Relaxed structures from a DFT study of MoOCl4 adsorbed on Mo(110) precovered with 5.3 H per nm²

They can include metastable forms and reference structures, such as a clean host or a free molecule. Learned potentials proposed many of the starting structures, and made any amorphous part.

A slab (Cl4H6Mo65O), relaxed in rev-vdW-DF2 with the first 32 atoms held:
76
Lattice="10.9074 0 0 -3.6358 10.2836 0 0 0 25" pbc="T T F"
Mo 0 0 6
Mo 2.727 0 6
Mo 5.454 0 6
Mo 8.181 0 6
Mo -0.909 2.571 6
Mo 1.818 2.571 6
Mo 4.545 2.571 6
Mo 7.272 2.571 6
Mo -1.818 5.142 6
Mo 0.909 5.142 6
Mo 3.636 5.142 6
Mo 6.363 5.142 6
Mo -2.727 7.713 6
Mo 0 7.713 6
Mo 2.727 7.713 6
Mo 5.454 7.713 6
Mo 0.909 1.285 8.226
Mo 3.636 1.285 8.226
Mo 6.363 1.285 8.226
Mo 9.089 1.285 8.226
Mo 0 3.856 8.226
Mo 2.727 3.856 8.226
Mo 5.454 3.856 8.226
Mo 8.181 3.856 8.226
Mo -0.909 6.427 8.226
Mo 1.818 6.427 8.226
Mo 4.545 6.427 8.226
Mo 7.272 6.427 8.226
Mo -1.818 8.998 8.226
Mo 0.909 8.998 8.226
Mo 3.636 8.998 8.226
Mo 6.363 8.998 8.226
Mo 1.833 2.577 10.433
Mo 7.288 2.557 10.443
Mo 6.337 5.12 10.439
Mo 5.452 7.701 10.448
Mo 2.749 0.019 10.453
Mo 5.475 0 10.458
Mo -0.895 2.563 10.475
Mo 4.546 2.569 10.471
Mo 0.907 5.147 10.462
Mo 3.634 5.144 10.456
Mo 9.076 5.141 10.461
Mo 0.008 7.727 10.468
Mo 2.739 7.708 10.463
Mo 8.178 7.716 10.459
Mo -3.617 10.268 10.506
Mo 4.576 10.27 10.486
Mo 3.626 1.282 12.57
Mo 0.08 3.807 12.602
Mo 2.795 3.811 12.643
Mo 5.459 3.804 12.559
Mo 1.806 6.414 12.636
Mo 7.188 6.398 12.57
Mo 3.706 8.946 12.599
Mo 0.969 1.244 12.697
Mo 6.41 1.274 12.656
Mo 9.063 1.382 12.662
Mo 8.248 3.843 12.686
Mo -0.89 6.346 12.657
Mo 4.54 6.475 12.704
Mo 0.922 8.907 12.694
Mo -1.767 8.974 12.694
Mo 6.518 8.996 12.758
H 4.977 0.384 13.646
H 7.61 0.306 13.738
H 1.351 2.928 13.746
H 6.724 2.952 13.731
H 0.424 5.501 13.74
H 3.109 5.497 13.735
O 8.559 5.603 13.956
Cl 10.301 0.521 14.579
Mo 8.216 7.521 14.651
Cl 5.898 6.399 14.867
Cl -0.49 8.789 14.881
Cl 7.78 8.489 16.707

A slab (Cl4H6Mo65O), relaxed in rev-vdW-DF2 with the first 32 atoms held:
76
Lattice="10.9074 0 0 -3.6358 10.2836 0 0 0 25" pbc="T T F"
Mo 0 0 6
Mo 2.727 0 6
Mo 5.454 0 6
Mo 8.181 0 6
Mo -0.909 2.571 6
Mo 1.818 2.571 6
Mo 4.545 2.571 6
Mo 7.272 2.571 6
Mo -1.818 5.142 6
Mo 0.909 5.142 6
Mo 3.636 5.142 6
Mo 6.363 5.142 6
Mo -2.727 7.713 6
Mo 0 7.713 6
Mo 2.727 7.713 6
Mo 5.454 7.713 6
Mo 0.909 1.285 8.226
Mo 3.636 1.285 8.226
Mo 6.363 1.285 8.226
Mo 9.089 1.285 8.226
Mo 0 3.856 8.226
Mo 2.727 3.856 8.226
Mo 5.454 3.856 8.226
Mo 8.181 3.856 8.226
Mo -0.909 6.427 8.226
Mo 1.818 6.427 8.226
Mo 4.545 6.427 8.226
Mo 7.272 6.427 8.226
Mo -1.818 8.998 8.226
Mo 0.909 8.998 8.226
Mo 3.636 8.998 8.226
Mo 6.363 8.998 8.226
Mo 3.633 5.135 10.449
Mo 6.405 5.155 10.441
Mo -0.007 7.704 10.438
Mo 5.465 7.712 10.448
Mo 1.794 10.257 10.437
Mo 0.002 0.006 10.452
Mo 1.841 2.558 10.47
Mo 4.541 2.551 10.475
Mo 7.285 2.59 10.478
Mo 9.971 2.583 10.507
Mo -1.815 5.148 10.472
Mo 0.903 5.131 10.461
Mo -2.714 7.731 10.473
Mo 2.72 7.711 10.456
Mo -0.907 10.265 10.468
Mo 4.548 10.27 10.452
Mo 6.429 1.199 12.561
Mo 0.949 1.278 12.637
Mo 0.041 3.887 12.604
Mo 5.425 3.896 12.584
Mo -0.874 6.429 12.618
Mo 1.827 6.436 12.607
Mo 4.547 6.444 12.631
Mo 7.213 6.359 12.614
Mo -1.82 9.011 12.628
Mo 0.948 8.976 12.636
Mo 3.677 8.959 12.614
Mo 9.116 1.254 12.661
Mo 2.702 3.885 12.691
Mo 6.381 9.001 12.654
Mo 3.65 1.314 12.752
Mo 8.14 3.779 12.924
H -1.143 4.855 13.74
H -0.52 8.085 13.731
H 1.234 2.921 13.774
H 3.095 5.578 13.755
H 4.958 8.117 13.775
H -3.102 9.901 13.769
O 4.098 2.989 13.96
Cl 5.036 0.323 14.68
Mo 6.224 2.68 14.652
Cl 7.17 5.055 14.898
Cl 8.68 2.252 14.95
Cl 5.568 2.826 16.909

A slab (Cl4H6Mo65O), relaxed in rev-vdW-DF2 with the first 32 atoms held:
76
Lattice="10.9074 0 0 -3.6358 10.2836 0 0 0 25" pbc="T T F"
Mo 0 0 6
Mo 2.727 0 6
Mo 5.454 0 6
Mo 8.181 0 6
Mo -0.909 2.571 6
Mo 1.818 2.571 6
Mo 4.545 2.571 6
Mo 7.272 2.571 6
Mo -1.818 5.142 6
Mo 0.909 5.142 6
Mo 3.636 5.142 6
Mo 6.363 5.142 6
Mo -2.727 7.713 6
Mo 0 7.713 6
Mo 2.727 7.713 6
Mo 5.454 7.713 6
Mo 0.909 1.285 8.226
Mo 3.636 1.285 8.226
Mo 6.363 1.285 8.226
Mo 9.089 1.285 8.226
Mo 0 3.856 8.226
Mo 2.727 3.856 8.226
Mo 5.454 3.856 8.226
Mo 8.181 3.856 8.226
Mo -0.909 6.427 8.226
Mo 1.818 6.427 8.226
Mo 4.545 6.427 8.226
Mo 7.272 6.427 8.226
Mo -1.818 8.998 8.226
Mo 0.909 8.998 8.226
Mo 3.636 8.998 8.226
Mo 6.363 8.998 8.226
Mo 6.415 5.154 10.435
Mo 5.477 7.71 10.436
Mo 8.183 0 10.454
Mo 10.897 0.014 10.467
Mo 1.838 2.549 10.463
Mo 4.549 2.54 10.466
Mo 7.28 2.591 10.481
Mo 9.966 2.583 10.504
Mo 0.902 5.128 10.453
Mo 3.628 5.13 10.451
Mo -1.813 5.16 10.484
Mo -2.715 7.725 10.462
Mo 0.001 7.713 10.459
Mo 2.727 7.708 10.45
Mo -0.902 10.27 10.459
Mo 1.794 10.261 10.453
Mo 6.427 1.182 12.605
Mo 0.935 1.296 12.623
Mo 0.07 3.863 12.583
Mo 5.42 3.894 12.569
Mo -0.877 6.431 12.6
Mo 1.853 6.41 12.64
Mo 4.556 6.431 12.601
Mo 3.711 8.919 12.592
Mo -1.75 8.963 12.631
Mo 0.931 8.978 12.613
Mo 6.361 8.984 12.634
Mo 9.125 1.247 12.685
Mo 2.687 3.876 12.663
Mo 7.188 6.389 12.666
Mo 3.631 1.306 12.771
Mo 8.125 3.761 12.925
H 10.429 0.32 13.714
H -1.13 4.833 13.698
H 2.195 8.036 13.703
H 7.674 8.038 13.695
H 2.153 0.393 13.779
H 3.123 5.566 13.763
O 4.071 3.042 13.952
Cl 5.094 0.468 14.715
Mo 6.196 2.769 14.672
Cl 7.243 5.108 14.898
Cl 8.628 2.292 14.973
Cl 5.516 3.03 16.912

A slab (Cl4H6Mo65O), relaxed in rev-vdW-DF2 with the first 32 atoms held:
76
Lattice="10.9074 0 0 -3.6358 10.2836 0 0 0 25" pbc="T T F"
Mo 0 0 6
Mo 2.727 0 6
Mo 5.454 0 6
Mo 8.181 0 6
Mo -0.909 2.571 6
Mo 1.818 2.571 6
Mo 4.545 2.571 6
Mo 7.272 2.571 6
Mo -1.818 5.142 6
Mo 0.909 5.142 6
Mo 3.636 5.142 6
Mo 6.363 5.142 6
Mo -2.727 7.713 6
Mo 0 7.713 6
Mo 2.727 7.713 6
Mo 5.454 7.713 6
Mo 0.909 1.285 8.226
Mo 3.636 1.285 8.226
Mo 6.363 1.285 8.226
Mo 9.089 1.285 8.226
Mo 0 3.856 8.226
Mo 2.727 3.856 8.226
Mo 5.454 3.856 8.226
Mo 8.181 3.856 8.226
Mo -0.909 6.427 8.226
Mo 1.818 6.427 8.226
Mo 4.545 6.427 8.226
Mo 7.272 6.427 8.226
Mo -1.818 8.998 8.226
Mo 0.909 8.998 8.226
Mo 3.636 8.998 8.226
Mo 6.363 8.998 8.226
Mo 2.749 0.022 10.448
Mo 1.835 2.576 10.429
Mo 6.335 5.121 10.438
Mo -0.896 2.56 10.475
Mo 4.547 2.565 10.474
Mo 7.283 2.553 10.452
Mo 0.913 5.145 10.459
Mo 3.626 5.147 10.456
Mo 9.072 5.141 10.455
Mo 0.005 7.727 10.473
Mo 2.738 7.707 10.462
Mo 5.449 7.702 10.45
Mo 8.173 7.713 10.45
Mo -3.628 10.271 10.505
Mo 1.837 10.281 10.456
Mo 4.577 10.272 10.486
Mo 3.662 1.258 12.592
Mo 6.368 1.28 12.63
Mo 0.091 3.816 12.583
Mo 2.754 3.818 12.643
Mo 5.47 3.812 12.551
Mo 7.195 6.414 12.579
Mo 3.684 8.966 12.615
Mo 0.937 1.298 12.687
Mo 9.069 1.383 12.66
Mo 8.261 3.869 12.691
Mo -0.9 6.336 12.662
Mo 1.829 6.383 12.669
Mo 4.57 6.456 12.7
Mo -1.788 8.968 12.663
Mo 0.897 8.972 12.658
Mo 6.5 9 12.768
H 7.606 0.325 13.715
H 6.76 2.945 13.693
H 3.12 5.468 13.748
H 2.218 8.056 13.713
H 2.427 2.144 13.775
H 0.423 5.507 13.762
O 8.559 5.626 13.982
Cl 10.323 0.546 14.583
Mo 8.223 7.542 14.66
Cl -0.551 8.982 14.846
Cl 5.904 6.405 14.878
Cl 7.773 8.498 16.72

A slab (Cl4H6Mo65O), relaxed in rev-vdW-DF2 with the first 32 atoms held:
76
Lattice="10.9074 0 0 -3.6358 10.2836 0 0 0 25" pbc="T T F"
Mo 0 0 6
Mo 2.727 0 6
Mo 5.454 0 6
Mo 8.181 0 6
Mo -0.909 2.571 6
Mo 1.818 2.571 6
Mo 4.545 2.571 6
Mo 7.272 2.571 6
Mo -1.818 5.142 6
Mo 0.909 5.142 6
Mo 3.636 5.142 6
Mo 6.363 5.142 6
Mo -2.727 7.713 6
Mo 0 7.713 6
Mo 2.727 7.713 6
Mo 5.454 7.713 6
Mo 0.909 1.285 8.226
Mo 3.636 1.285 8.226
Mo 6.363 1.285 8.226
Mo 9.089 1.285 8.226
Mo 0 3.856 8.226
Mo 2.727 3.856 8.226
Mo 5.454 3.856 8.226
Mo 8.181 3.856 8.226
Mo -0.909 6.427 8.226
Mo 1.818 6.427 8.226
Mo 4.545 6.427 8.226
Mo 7.272 6.427 8.226
Mo -1.818 8.998 8.226
Mo 0.909 8.998 8.226
Mo 3.636 8.998 8.226
Mo 6.363 8.998 8.226
Mo 2.746 0.021 10.45
Mo 1.819 2.579 10.426
Mo 7.286 2.558 10.437
Mo 6.338 5.117 10.444
Mo 5.477 0.002 10.455
Mo -0.901 2.566 10.475
Mo 4.549 2.57 10.472
Mo 0.908 5.142 10.461
Mo 3.634 5.144 10.451
Mo 9.075 5.143 10.468
Mo 0.01 7.726 10.467
Mo 2.741 7.71 10.457
Mo 5.442 7.702 10.462
Mo 8.177 7.715 10.466
Mo -3.622 10.268 10.505
Mo 4.574 10.273 10.485
Mo 3.623 1.278 12.563
Mo 0.09 3.823 12.617
Mo 2.759 3.818 12.634
Mo 5.448 3.801 12.575
Mo 1.803 6.424 12.614
Mo 7.182 6.405 12.58
Mo 3.691 8.956 12.599
Mo 0.965 1.25 12.696
Mo 6.405 1.284 12.653
Mo 9.057 1.391 12.654
Mo 8.22 3.852 12.69
Mo -0.892 6.352 12.669
Mo 4.54 6.48 12.7
Mo 0.921 8.918 12.693
Mo -1.764 8.985 12.695
Mo 6.528 9.009 12.757
H 4.981 0.384 13.64
H 7.602 0.309 13.737
H 4.114 4.699 13.687
H 0.437 5.504 13.749
H 1.346 2.93 13.759
H 6.709 2.957 13.75
O 8.551 5.619 13.962
Cl 10.288 0.534 14.577
Mo -2.67 7.555 14.651
Cl 5.907 6.586 14.894
Cl -0.444 8.783 14.872
Cl 7.857 8.556 16.706

A slab (Cl4H6Mo65O), relaxed in rev-vdW-DF2 with the first 32 atoms held:
76
Lattice="10.9074 0 0 -3.6358 10.2836 0 0 0 25" pbc="T T F"
Mo 0 0 6
Mo 2.727 0 6
Mo 5.454 0 6
Mo 8.181 0 6
Mo -0.909 2.571 6
Mo 1.818 2.571 6
Mo 4.545 2.571 6
Mo 7.272 2.571 6
Mo -1.818 5.142 6
Mo 0.909 5.142 6
Mo 3.636 5.142 6
Mo 6.363 5.142 6
Mo -2.727 7.713 6
Mo 0 7.713 6
Mo 2.727 7.713 6
Mo 5.454 7.713 6
Mo 0.909 1.285 8.226
Mo 3.636 1.285 8.226
Mo 6.363 1.285 8.226
Mo 9.089 1.285 8.226
Mo 0 3.856 8.226
Mo 2.727 3.856 8.226
Mo 5.454 3.856 8.226
Mo 8.181 3.856 8.226
Mo -0.909 6.427 8.226
Mo 1.818 6.427 8.226
Mo 4.545 6.427 8.226
Mo 7.272 6.427 8.226
Mo -1.818 8.998 8.226
Mo 0.909 8.998 8.226
Mo 3.636 8.998 8.226
Mo 6.363 8.998 8.226
Mo 6.417 5.15 10.437
Mo 2.739 7.705 10.447
Mo 5.478 7.708 10.434
Mo 10.894 0.015 10.466
Mo 1.838 2.548 10.473
Mo 4.546 2.535 10.467
Mo 7.278 2.583 10.464
Mo 9.973 2.58 10.495
Mo 0.906 5.131 10.455
Mo 3.636 5.129 10.461
Mo -1.812 5.159 10.477
Mo -2.723 7.726 10.454
Mo 0 7.706 10.481
Mo -0.907 10.27 10.453
Mo 1.796 10.263 10.458
Mo 4.546 10.282 10.452
Mo 6.436 1.173 12.62
Mo 0.953 1.295 12.628
Mo 0.071 3.854 12.598
Mo 5.452 3.868 12.606
Mo -0.88 6.436 12.586
Mo 4.571 6.418 12.599
Mo 3.694 8.908 12.59
Mo -1.735 8.99 12.63
Mo 0.917 8.98 12.584
Mo 6.36 8.997 12.624
Mo 9.121 1.261 12.679
Mo 2.715 3.866 12.657
Mo 1.854 6.4 12.68
Mo 7.222 6.403 12.656
Mo 3.658 1.309 12.796
Mo 8.152 3.813 12.824
H 10.418 0.329 13.708
H 0.38 5.545 13.741
H 2.183 8.06 13.711
H 7.683 8.06 13.677
H 2.173 0.4 13.799
H 3.149 5.57 13.777
O 4.069 3.037 13.952
Mo 6.336 2.867 14.707
Cl 5.265 0.618 14.791
Cl 8.749 2.394 14.935
Cl 7.506 5.2 14.855
Cl 5.528 3.344 16.857

A slab (H6Mo64), relaxed in rev-vdW-DF2 with the first 32 atoms held:
70
Lattice="10.9074 0 0 -3.6358 10.2836 0 0 0 25" pbc="T T F"
Mo 0 0 6
Mo 2.727 0 6
Mo 5.454 0 6
Mo 8.181 0 6
Mo -0.909 2.571 6
Mo 1.818 2.571 6
Mo 4.545 2.571 6
Mo 7.272 2.571 6
Mo -1.818 5.142 6
Mo 0.909 5.142 6
Mo 3.636 5.142 6
Mo 6.363 5.142 6
Mo -2.727 7.713 6
Mo 0 7.713 6
Mo 2.727 7.713 6
Mo 5.454 7.713 6
Mo 0.909 1.285 8.226
Mo 3.636 1.285 8.226
Mo 6.363 1.285 8.226
Mo 9.089 1.285 8.226
Mo 0 3.856 8.226
Mo 2.727 3.856 8.226
Mo 5.454 3.856 8.226
Mo 8.181 3.856 8.226
Mo -0.909 6.427 8.226
Mo 1.818 6.427 8.226
Mo 4.545 6.427 8.226
Mo 7.272 6.427 8.226
Mo -1.818 8.998 8.226
Mo 0.909 8.998 8.226
Mo 3.636 8.998 8.226
Mo 6.363 8.998 8.226
Mo 2.731 0.001 10.459
Mo 8.184 0.004 10.459
Mo 10.905 0.002 10.474
Mo 1.824 2.562 10.458
Mo 4.551 2.568 10.455
Mo 7.27 2.573 10.453
Mo 9.996 2.568 10.459
Mo -1.816 5.142 10.46
Mo 0.914 5.135 10.461
Mo 3.643 5.138 10.467
Mo 6.368 5.138 10.456
Mo -2.726 7.709 10.459
Mo 0 7.714 10.464
Mo 2.736 7.711 10.461
Mo 5.465 7.711 10.458
Mo 1.819 10.282 10.46
Mo 0.905 1.313 12.636
Mo 3.655 1.262 12.628
Mo 6.354 1.274 12.611
Mo 9.062 1.306 12.595
Mo 2.77 3.822 12.618
Mo 5.506 3.821 12.594
Mo 0.022 3.855 12.614
Mo 8.189 3.872 12.612
Mo -0.904 6.432 12.611
Mo 4.592 6.4 12.619
Mo 7.302 6.42 12.629
Mo -1.753 8.953 12.645
Mo 0.907 8.993 12.611
Mo 3.646 8.979 12.615
Mo 6.337 8.995 12.636
Mo 1.85 6.406 12.674
H 2.206 0.383 13.722
H 10.339 0.405 13.703
H 0.379 5.533 13.735
H 3.146 5.487 13.74
H 2.183 8.085 13.735
H 7.646 8.079 13.724
